Relaxed structures from a DFT study of interstitial C at the coherent twin boundary on (111) in Ru (Fm-3m)

They can include metastable forms and reference structures, such as a clean host or a free molecule. Learned potentials proposed many of the starting structures, and made any amorphous part.

A guest at one site (CRu192), relaxed in r2SCAN:
193
Lattice="8.0305 -4.6364 0 0 9.2729 0 0 0 34.8831" pbc="T T T"
Ru 4.016 -2.319 0.026
Ru 6.692 -2.318 0.027
Ru 2.677 -0.001 0.027
Ru 5.354 -0.001 0.026
Ru 1.338 2.319 0.027
Ru 4.015 2.318 0.027
Ru 6.692 2.318 0.026
Ru 0 4.636 0.026
Ru 2.677 4.636 0.026
Ru 5.353 4.636 0.026
Ru 8.03 4.636 0.027
Ru 1.338 6.954 0.027
Ru 5.352 -3.091 2.212
Ru 1.338 -0.773 2.215
Ru 4.012 -0.772 2.206
Ru 6.69 -0.772 2.212
Ru 0 1.545 2.215
Ru 2.677 1.545 2.215
Ru 5.355 1.546 2.212
Ru 1.338 3.86 2.206
Ru 4.017 3.864 2.212
Ru 6.695 3.865 2.206
Ru 0 6.18 2.212
Ru 2.677 6.18 2.212
Ru 6.692 -3.862 4.379
Ru 5.354 -1.546 4.382
Ru 8.029 -1.547 4.379
Ru 1.338 0.772 4.38
Ru 4.015 0.774 4.379
Ru 6.692 0.772 4.38
Ru 2.678 3.09 4.379
Ru 5.353 3.09 4.382
Ru 1.338 5.409 4.382
Ru 4.015 5.409 4.38
Ru 0.001 7.726 4.379
Ru 2.675 7.726 4.379
Ru 4.022 -2.319 6.604
Ru 6.682 -2.313 6.566
Ru 2.693 -0.01 6.586
Ru 5.358 -0.006 6.604
Ru 1.338 2.336 6.586
Ru 4.026 2.324 6.566
Ru 6.685 2.317 6.604
Ru 0.003 4.642 6.604
Ru 2.674 4.642 6.604
Ru 5.349 4.63 6.604
Ru 8.014 4.627 6.586
Ru 1.338 6.942 6.566
Ru 7.981 -3.063 8.708
Ru 4.027 -0.78 8.739
Ru 2.726 1.574 8.708
Ru 1.338 3.877 8.739
Ru 6.68 3.856 8.739
Ru 1.338 8.442 8.708
Ru 5.363 -3.087 8.755
Ru 6.693 -0.783 8.755
Ru 5.344 1.549 8.755
Ru 4.014 3.853 8.755
Ru 0.008 6.188 8.755
Ru 2.668 6.188 8.755
C 1.338 0.772 9.975
Ru 4.02 -2.318 10.885
Ru 6.652 -2.296 10.93
Ru 5.356 -0.005 10.885
Ru 4.055 2.341 10.93
Ru 6.687 2.318 10.885
Ru 0.003 4.64 10.885
Ru 2.674 4.64 10.885
Ru 5.352 4.631 10.885
Ru 1.338 6.909 10.93
Ru 2.783 -0.062 11.018
Ru 1.338 2.44 11.018
Ru 7.924 4.575 11.018
Ru 6.69 -3.847 13.14
Ru 5.368 -1.554 13.142
Ru 8.015 -1.553 13.14
Ru 4.017 0.79 13.14
Ru 6.692 0.772 13.149
Ru 2.693 3.083 13.14
Ru 5.339 3.082 13.142
Ru 1.338 5.425 13.142
Ru 4.015 5.409 13.149
Ru 0.014 7.717 13.14
Ru 2.662 7.717 13.14
Ru 1.338 0.772 13.185
Ru 8.027 -3.089 15.312
Ru 4.013 -0.772 15.313
Ru 6.68 -0.765 15.314
Ru 2.68 1.547 15.312
Ru 8.029 1.531 15.314
Ru 5.367 1.551 15.314
Ru 1.338 3.861 15.313
Ru 4.027 3.872 15.314
Ru 6.694 3.864 15.313
Ru 2.678 6.167 15.314
Ru 5.34 6.188 15.314
Ru 1.338 8.496 15.312
Ru 4.016 -2.318 17.497
Ru 6.692 -2.319 17.503
Ru 2.677 -0.001 17.498
Ru 5.353 -0.002 17.497
Ru 1.338 2.319 17.498
Ru 4.015 2.318 17.503
Ru 6.691 2.319 17.497
Ru 0.001 4.636 17.497
Ru 2.675 4.636 17.497
Ru 5.354 4.635 17.497
Ru 8.03 4.636 17.498
Ru 1.338 6.954 17.503
Ru 6.692 -3.864 19.685
Ru 2.676 -1.546 19.685
Ru 5.353 -1.545 19.686
Ru 1.338 0.772 19.685
Ru 4.015 0.773 19.685
Ru 6.692 0.772 19.689
Ru 0 3.09 19.685
Ru 2.677 3.09 19.685
Ru 5.355 3.091 19.686
Ru 1.338 5.408 19.686
Ru 4.015 5.409 19.689
Ru 0 7.727 19.685
Ru 5.354 -3.091 21.847
Ru 4.015 -0.773 21.85
Ru 6.692 -0.773 21.847
Ru 5.353 1.545 21.847
Ru 1.338 3.863 21.85
Ru 4.015 3.863 21.847
Ru 6.692 3.863 21.85
Ru 0 6.182 21.847
Ru 2.677 6.182 21.847
Ru 1.338 -0.773 21.851
Ru 0 1.545 21.851
Ru 2.677 1.545 21.851
Ru 4.015 -2.319 24.07
Ru 6.692 -2.319 24.071
Ru 0 0 24.07
Ru 2.677 0 24.07
Ru 5.354 0 24.07
Ru 1.338 2.318 24.07
Ru 4.015 2.318 24.071
Ru 6.692 2.318 24.07
Ru 0 4.636 24.07
Ru 2.677 4.636 24.07
Ru 5.354 4.636 24.07
Ru 1.338 6.955 24.071
Ru 6.692 -3.864 26.204
Ru 2.677 -1.546 26.204
Ru 5.353 -1.546 26.204
Ru 1.338 0.772 26.205
Ru 4.015 0.772 26.204
Ru 6.692 0.772 26.204
Ru 0 3.091 26.204
Ru 2.677 3.091 26.204
Ru 5.354 3.091 26.204
Ru 1.338 5.408 26.204
Ru 4.015 5.409 26.204
Ru 0 7.727 26.204
Ru 4.015 -2.319 28.339
Ru 6.692 -2.319 28.339
Ru 0 0 28.338
Ru 2.677 0 28.338
Ru 5.353 0 28.339
Ru 1.338 2.318 28.338
Ru 4.015 2.318 28.339
Ru 6.692 2.318 28.339
Ru 0 4.636 28.339
Ru 2.677 4.636 28.339
Ru 5.354 4.636 28.339
Ru 1.338 6.954 28.339
Ru 5.353 -3.092 30.56
Ru 1.338 -0.773 30.559
Ru 4.015 -0.773 30.56
Ru 6.692 -0.773 30.56
Ru 0 1.545 30.559
Ru 2.677 1.545 30.559
Ru 5.354 1.545 30.56
Ru 1.338 3.864 30.56
Ru 4.015 3.864 30.56
Ru 6.692 3.863 30.56
Ru 0 6.181 30.56
Ru 2.677 6.181 30.56
Ru 6.693 -3.864 32.723
Ru 2.676 -1.545 32.723
Ru 5.354 -1.546 32.723
Ru 1.338 0.772 32.721
Ru 4.014 0.773 32.723
Ru 6.692 0.772 32.721
Ru 0 3.089 32.723
Ru 2.677 3.089 32.723
Ru 5.353 3.09 32.723
Ru 1.338 5.409 32.723
Ru 4.015 5.409 32.721
Ru 0.001 7.728 32.723

A guest at one site (CRu192), relaxed in r2SCAN:
193
Lattice="8.0305 -4.6364 0 0 9.2729 0 0 0 34.8831" pbc="T T T"
Ru 6.684 -2.314 0.024
Ru 2.677 -0.002 0.026
Ru 5.355 -0.001 0.023
Ru 8.023 0.005 0.024
Ru 1.337 2.319 0.026
Ru 4.017 2.319 0.026
Ru 6.7 2.322 0.024
Ru 2.677 4.637 0.023
Ru 5.361 4.641 0.024
Ru 8.029 4.636 0.023
Ru 1.338 6.945 0.024
Ru 4.016 6.945 0.024
Ru 5.354 -3.091 2.219
Ru 1.353 -0.781 2.22
Ru 4 -0.781 2.22
Ru 6.701 -0.778 2.209
Ru 2.677 1.545 2.176
Ru 0.001 1.562 2.22
Ru 5.353 1.562 2.22
Ru 1.324 3.854 2.22
Ru 4.029 3.854 2.22
Ru 6.683 3.858 2.209
Ru 0 6.182 2.219
Ru 2.677 6.192 2.209
Ru 1.256 0.725 4.331
Ru 4.098 0.725 4.331
Ru 2.677 3.186 4.331
Ru 6.696 -3.865 4.401
Ru 5.353 -1.542 4.401
Ru 8 -1.528 4.382
Ru 6.688 0.772 4.401
Ru 5.384 3.108 4.382
Ru 1.341 5.406 4.401
Ru 4.013 5.406 4.401
Ru 0.001 7.731 4.401
Ru 2.677 7.692 4.382
C 2.677 1.545 5.495
Ru 4.003 -2.311 6.621
Ru 6.705 -2.312 6.621
Ru 5.385 -0.018 6.645
Ru 6.68 2.324 6.621
Ru 0.001 4.622 6.621
Ru 5.353 4.622 6.621
Ru 8 4.618 6.645
Ru 2.677 4.672 6.645
Ru 1.35 6.962 6.621
Ru 2.677 -0.1 6.682
Ru 1.252 2.368 6.682
Ru 4.102 2.368 6.682
Ru 5.354 -3.091 8.773
Ru 8.025 -3.097 8.775
Ru 4.023 -0.775 8.775
Ru 6.693 -0.774 8.783
Ru 2.677 1.545 8.805
Ru 5.359 1.539 8.775
Ru 1.341 3.871 8.775
Ru 4.013 3.871 8.775
Ru 6.691 3.863 8.783
Ru 0 6.182 8.773
Ru 2.677 6.183 8.783
Ru 1.331 8.498 8.775
Ru 4.015 -2.319 10.906
Ru 6.692 -2.319 10.906
Ru 2.677 0.002 10.921
Ru 5.357 -0.002 10.938
Ru 1.341 2.317 10.921
Ru 4.013 2.317 10.921
Ru 6.693 2.318 10.906
Ru 0 4.636 10.906
Ru 2.677 4.64 10.938
Ru 5.354 4.636 10.906
Ru 8.027 4.634 10.938
Ru 1.338 6.954 10.906
Ru 6.694 -3.864 13.138
Ru 5.353 -1.544 13.138
Ru 1.337 0.772 13.137
Ru 4.016 0.772 13.137
Ru 6.69 0.772 13.138
Ru -0.001 3.091 13.14
Ru 2.677 3.092 13.137
Ru 5.354 3.091 13.14
Ru 1.339 5.407 13.138
Ru 4.014 5.407 13.138
Ru 0.001 7.729 13.138
Ru 2.677 7.726 13.14
Ru 5.354 -3.091 15.308
Ru 1.34 -0.774 15.302
Ru 4.014 -0.774 15.302
Ru 6.692 -0.773 15.3
Ru 0 1.547 15.302
Ru 2.677 1.545 15.307
Ru 5.354 1.547 15.302
Ru 1.336 3.863 15.302
Ru 4.017 3.863 15.302
Ru 6.693 3.864 15.3
Ru 0 6.182 15.308
Ru 2.677 6.181 15.3
Ru 4.016 -2.319 17.49
Ru 6.692 -2.319 17.49
Ru 0 0 17.491
Ru 2.677 0.001 17.49
Ru 5.354 0 17.491
Ru 1.339 2.317 17.49
Ru 4.014 2.317 17.49
Ru 6.693 2.317 17.49
Ru 0 4.637 17.49
Ru 2.677 4.636 17.491
Ru 5.353 4.637 17.49
Ru 1.338 6.954 17.49
Ru 6.693 -3.864 19.678
Ru 2.677 -1.546 19.679
Ru 5.354 -1.545 19.678
Ru 1.338 0.772 19.678
Ru 4.016 0.772 19.678
Ru 6.692 0.772 19.678
Ru 0 3.091 19.679
Ru 2.677 3.091 19.678
Ru 5.354 3.091 19.679
Ru 1.339 5.408 19.678
Ru 4.015 5.408 19.678
Ru 0 7.728 19.678
Ru 5.354 -3.091 21.842
Ru 1.338 -0.773 21.842
Ru 4.015 -0.773 21.842
Ru 6.693 -0.773 21.842
Ru 0 1.545 21.842
Ru 2.677 1.545 21.842
Ru 5.354 1.545 21.842
Ru 1.339 3.863 21.842
Ru 4.015 3.863 21.842
Ru 6.692 3.863 21.842
Ru 0 6.182 21.842
Ru 2.677 6.182 21.842
Ru 4.016 -2.319 24.064
Ru 6.692 -2.319 24.064
Ru 0 0 24.064
Ru 2.677 0 24.064
Ru 5.354 0 24.064
Ru 1.339 2.318 24.064
Ru 4.015 2.318 24.064
Ru 6.693 2.318 24.064
Ru 0 4.637 24.064
Ru 2.677 4.636 24.064
Ru 5.354 4.637 24.064
Ru 1.338 6.954 24.064
Ru 6.692 -3.864 26.199
Ru 2.677 -1.546 26.199
Ru 5.354 -1.546 26.199
Ru 1.338 0.772 26.199
Ru 4.015 0.772 26.199
Ru 6.692 0.772 26.199
Ru 0 3.091 26.199
Ru 2.677 3.091 26.199
Ru 5.353 3.091 26.199
Ru 1.339 5.409 26.199
Ru 4.015 5.409 26.199
Ru 0 7.727 26.199
Ru 4.015 -2.319 28.335
Ru 6.692 -2.318 28.335
Ru 0 0 28.333
Ru 2.677 0 28.334
Ru 5.354 0 28.333
Ru 1.339 2.318 28.334
Ru 4.015 2.318 28.334
Ru 6.693 2.318 28.335
Ru 0 4.636 28.335
Ru 2.677 4.636 28.333
Ru 5.354 4.636 28.335
Ru 1.338 6.954 28.335
Ru 5.354 -3.091 30.554
Ru 1.339 -0.773 30.557
Ru 4.015 -0.773 30.557
Ru 6.691 -0.773 30.557
Ru 0 1.545 30.557
Ru 2.677 1.545 30.555
Ru 5.353 1.545 30.557
Ru 1.339 3.863 30.557
Ru 4.015 3.863 30.557
Ru 6.693 3.864 30.557
Ru 0 6.182 30.554
Ru 2.677 6.181 30.557
Ru 6.693 -3.864 32.722
Ru 2.677 -1.546 32.716
Ru 5.354 -1.545 32.722
Ru 1.338 0.772 32.722
Ru 4.016 0.772 32.722
Ru 6.691 0.772 32.722
Ru 0 3.091 32.716
Ru 2.677 3.091 32.722
Ru 5.354 3.091 32.716
Ru 1.339 5.408 32.722
Ru 4.015 5.408 32.722
Ru 0 7.728 32.722

A guest at one site (CRu192), relaxed in r2SCAN:
193
Lattice="8.0305 -4.6364 0 0 9.2729 0 0 0 34.8831" pbc="T T T"
Ru 4.015 -2.311 0.045
Ru 6.661 -2.3 0.018
Ru 5.347 -0.003 0.045
Ru 4.047 2.336 0.018
Ru 6.693 2.325 0.045
Ru 0.006 4.632 0.045
Ru 2.671 4.632 0.045
Ru 5.36 4.633 0.045
Ru 1.339 6.918 0.018
C 1.339 0.773 1.133
Ru 5.36 -3.09 2.226
Ru 6.694 -0.779 2.226
Ru 5.348 1.547 2.226
Ru 4.014 3.858 2.226
Ru 0.004 6.186 2.226
Ru 2.673 6.186 2.226
Ru 7.948 -3.043 2.305
Ru 4.046 -0.791 2.252
Ru 2.76 1.593 2.305
Ru 6.661 3.846 2.252
Ru 1.339 3.899 2.252
Ru 1.339 8.405 2.305
Ru 2.691 -1.538 4.408
Ru 5.342 -1.539 4.418
Ru 4.016 0.756 4.408
Ru 6.692 0.773 4.415
Ru 0.014 3.099 4.408
Ru 2.663 3.099 4.408
Ru 5.365 3.098 4.418
Ru 8.016 3.098 4.408
Ru 1.339 5.395 4.418
Ru 4.015 5.409 4.415
Ru 6.692 5.393 4.408
Ru 1.339 0.773 4.454
Ru 6.692 -2.319 6.641
Ru 0.003 0.001 6.637
Ru 2.674 0.001 6.637
Ru 5.365 -0.003 6.639
Ru 8.028 0.011 6.639
Ru 1.339 2.315 6.637
Ru 4.015 2.318 6.641
Ru 6.684 2.31 6.639
Ru 2.68 4.647 6.639
Ru 5.343 4.633 6.639
Ru 4.023 6.946 6.639
Ru 1.339 6.955 6.641
Ru 5.354 -3.091 8.773
Ru 1.339 -0.773 8.774
Ru 4.016 -0.773 8.776
Ru 6.693 -0.773 8.773
Ru 0 1.546 8.774
Ru 2.677 1.546 8.774
Ru 5.353 1.545 8.773
Ru 1.339 3.864 8.776
Ru 4.015 3.863 8.773
Ru 6.692 3.863 8.776
Ru 0 6.182 8.773
Ru 2.677 6.182 8.773
Ru 4.016 -2.316 10.907
Ru 6.692 -2.318 10.912
Ru 2.679 -0.001 10.908
Ru 5.352 -0.002 10.907
Ru 1.339 2.32 10.908
Ru 4.016 2.318 10.912
Ru 6.692 2.32 10.907
Ru 0.002 4.636 10.907
Ru 2.675 4.636 10.907
Ru 5.355 4.635 10.907
Ru 8.029 4.635 10.908
Ru 1.339 6.954 10.912
Ru 6.692 -3.863 13.131
Ru 5.355 -1.546 13.131
Ru 8.03 -1.546 13.131
Ru 1.339 0.773 13.133
Ru 4.015 0.774 13.131
Ru 6.692 0.773 13.132
Ru 2.678 3.09 13.131
Ru 5.353 3.09 13.131
Ru 1.339 5.41 13.131
Ru 4.015 5.409 13.132
Ru 0.001 7.727 13.131
Ru 2.676 7.727 13.131
Ru 1.339 -0.772 15.295
Ru 4.015 -0.773 15.296
Ru 6.692 -0.772 15.295
Ru 0.001 1.545 15.295
Ru 2.676 1.545 15.295
Ru 5.354 1.545 15.295
Ru 1.339 3.864 15.296
Ru 4.015 3.864 15.295
Ru 6.692 3.863 15.296
Ru -0.001 6.181 15.295
Ru 2.678 6.181 15.295
Ru 5.353 6.181 15.295
Ru 4.015 -2.318 17.483
Ru 6.692 -2.318 17.483
Ru 0 0 17.483
Ru 2.677 0 17.483
Ru 5.354 0 17.483
Ru 1.339 2.318 17.483
Ru 4.015 2.318 17.483
Ru 6.692 2.318 17.483
Ru 0 4.636 17.483
Ru 2.677 4.636 17.483
Ru 5.354 4.636 17.483
Ru 1.339 6.954 17.483
Ru 6.692 -3.864 19.671
Ru 2.677 -1.546 19.671
Ru 5.354 -1.546 19.671
Ru 1.339 0.773 19.67
Ru 4.015 0.772 19.671
Ru 6.692 0.773 19.67
Ru 0 3.091 19.671
Ru 2.677 3.091 19.671
Ru 5.354 3.091 19.671
Ru 1.339 5.409 19.671
Ru 4.015 5.409 19.67
Ru 0 7.727 19.671
Ru 5.354 -3.091 21.834
Ru 1.339 -0.773 21.835
Ru 4.015 -0.773 21.834
Ru 6.692 -0.773 21.834
Ru 0 1.546 21.835
Ru 2.677 1.546 21.835
Ru 5.354 1.546 21.834
Ru 1.339 3.863 21.834
Ru 4.016 3.863 21.834
Ru 6.692 3.864 21.834
Ru 0.001 6.182 21.834
Ru 2.676 6.182 21.834
Ru 6.692 -2.318 24.056
Ru 0.002 0.001 24.056
Ru 2.675 0.001 24.056
Ru 5.354 0.001 24.057
Ru 8.03 0 24.057
Ru 1.339 2.316 24.056
Ru 4.016 2.318 24.056
Ru 6.693 2.317 24.057
Ru 2.678 4.636 24.057
Ru 5.353 4.637 24.057
Ru 1.339 6.954 24.056
Ru 4.015 6.954 24.057
Ru 6.693 -3.864 26.192
Ru 2.677 -1.545 26.192
Ru 5.353 -1.545 26.192
Ru 1.339 0.773 26.193
Ru 4.015 0.773 26.192
Ru 6.692 0.773 26.19
Ru 0 3.09 26.192
Ru 2.677 3.09 26.192
Ru 5.354 3.091 26.192
Ru 1.339 5.408 26.192
Ru 4.015 5.409 26.19
Ru 0.001 7.728 26.192
Ru 4.016 -2.316 28.328
Ru 6.692 -2.318 28.323
Ru 2.679 -0.001 28.329
Ru 5.352 -0.002 28.328
Ru 1.339 2.321 28.329
Ru 4.016 2.318 28.323
Ru 6.692 2.32 28.328
Ru 0.002 4.635 28.328
Ru 2.675 4.635 28.328
Ru 5.356 4.635 28.328
Ru 8.028 4.635 28.329
Ru 1.339 6.954 28.323
Ru 5.345 -3.087 30.548
Ru 8.028 -3.09 30.55
Ru 4.015 -0.773 30.547
Ru 6.684 -0.768 30.548
Ru 2.679 1.547 30.55
Ru 5.363 1.55 30.548
Ru 1.339 3.863 30.547
Ru 4.024 3.869 30.548
Ru 6.693 3.864 30.547
Ru 0 6.172 30.548
Ru 2.677 6.172 30.548
Ru 1.339 8.497 30.55
Ru 6.693 -3.849 32.721
Ru 5.366 -1.553 32.711
Ru 8.018 -1.554 32.721
Ru 1.339 0.773 32.677
Ru 4.014 0.788 32.721
Ru 6.692 0.773 32.714
Ru 2.69 3.082 32.721
Ru 5.341 3.084 32.711
Ru 1.339 5.423 32.711
Ru 4.015 5.409 32.714
Ru 0.014 7.721 32.721
Ru 2.663 7.721 32.721
Ru 2.761 -0.049 34.848
Ru 1.339 2.415 34.848
Ru 7.947 4.588 34.848
